Relaxed point defects in InS2K2HF2 (C2221)

Each is one defect in a periodic cell, named by the atoms that it adds and removes. Nearby atoms may have rearranged, and its site needn't be the most stable one. Unless it was free, the lattice is the bulk crystal's, which may come from another functional.

O in place of one F atom (F15H8In8K16OS16, charge -1), loosely relaxed in r2SCAN+rVV10:
64
Lattice="0 0 10.9676 10.1592 2.7418 5.4838 0 10.9672 5.4838" pbc="T T T"
S 1.523 2.743 2.746
F 5.093 2 3.622
F 5.072 4.7 4.689
K 3.364 2.741 5.485
K 6.804 2.736 5.49
S 1.535 5.491 5.478
H 5.071 5.503 5.492
F 5.07 6.316 6.298
In 0.004 1.359 6.851
In 10.15 4.112 6.851
In 0.005 6.869 6.853
F 5.094 3.616 7.347
F 5.098 8.944 7.475
S 1.536 2.736 8.224
S 8.622 2.741 8.231
H 5.091 2.775 8.165
K 3.366 5.479 8.222
K 6.8 5.479 8.227
S 1.555 8.233 8.21
S 8.622 8.229 8.225
K 3.41 10.99 8.184
H 5.098 8.166 8.259
F 5.093 1.983 8.933
F 5.094 7.346 9.096
In 0.009 4.107 9.602
In 10.153 6.859 9.599
In 0.024 9.607 9.586
F 5.068 4.657 10.144
F 5.071 10.154 10.164
K 3.406 2.689 10.984
K 6.733 2.674 11
S 1.553 5.47 10.97
H 5.069 5.464 10.951
S 8.628 5.479 10.967
K 3.365 8.223 10.958
K 6.804 8.221 10.952
S 1.553 10.971 10.97
H 5.064 10.96 10.969
S 8.608 10.951 10.965
F 5.07 6.266 11.76
F 5.071 11.767 11.778
In 0.007 6.842 12.333
F 5.097 8.962 12.827
F 5.089 3.61 12.967
S 8.62 2.74 13.702
K 3.363 5.48 13.711
K 6.808 5.478 13.702
S 1.526 8.217 13.713
H 5.081 8.182 13.666
S 8.638 8.217 13.702
H 5.099 2.785 13.754
K 3.413 10.943 13.767
K 6.754 10.938 13.763
F 5.1 7.351 14.451
F 5.078 9.948 15.425
K 3.418 8.295 16.431
K 6.753 8.289 16.422
S 1.494 10.958 16.443
S 8.663 10.969 16.441
S 8.616 5.495 16.453
H 5.046 11.182 16.671
O 5.045 11.868 17.357
K 6.734 11.005 19.13
In 10.137 12.324 20.56

O in place of one F atom (F15H8In8K16OS16, atomic moments summing to 0.7 μB), loosely relaxed in r2SCAN+rVV10:
64
Lattice="0 0 10.9676 10.1592 2.7418 5.4838 0 10.9672 5.4838" pbc="T T T"
S 1.525 2.731 2.744
F 5.095 1.973 3.593
F 5.075 4.682 4.682
K 3.39 2.738 5.485
K 6.796 2.731 5.488
S 1.535 5.484 5.47
H 5.074 5.49 5.483
F 5.073 6.301 6.288
In 10.134 4.11 6.851
F 5.095 3.583 7.374
F 5.089 8.982 7.456
S 1.535 2.727 8.215
S 8.618 2.737 8.225
H 5.098 2.758 8.193
K 3.388 5.48 8.212
K 6.793 5.48 8.215
S 1.546 8.231 8.2
H 5.095 8.191 8.242
S 8.62 8.22 8.215
K 3.41 10.985 8.22
F 5.099 1.964 8.977
F 5.094 7.37 9.065
In 10.142 6.854 9.59
In -0.001 9.595 9.578
F 5.074 4.66 10.139
F 5.072 10.152 10.163
H 5.081 5.466 10.947
K 3.396 2.731 10.965
K 6.756 2.702 10.987
S 1.543 5.473 10.958
S 8.627 5.475 10.961
K 3.386 8.215 10.953
K 6.797 8.216 10.952
S 1.548 10.955 10.964
H 5.076 10.957 10.969
S 8.613 10.956 10.962
F 5.07 6.267 11.756
F 5.071 11.765 11.776
In 10.149 4.097 12.326
In 10.15 9.6 12.326
F 5.094 8.968 12.837
F 5.091 3.582 12.938
S 8.622 2.734 13.699
H 5.101 2.764 13.733
K 3.386 5.473 13.706
K 6.799 5.474 13.698
S 1.527 8.216 13.702
H 5.086 8.183 13.669
S 8.637 8.214 13.696
K 3.429 10.938 13.75
K 6.756 10.93 13.744
F 5.099 7.356 14.458
In 10.151 6.843 15.075
F 5.08 9.986 15.462
S 8.616 5.485 16.446
K 3.431 8.271 16.42
K 6.752 8.275 16.42
S 1.509 10.97 16.434
S 8.649 10.962 16.433
H 5.056 11.132 16.625
O 5.043 11.828 17.324
In 10.148 9.581 17.81
K 6.768 10.977 19.164
In 10.132 12.322 20.556
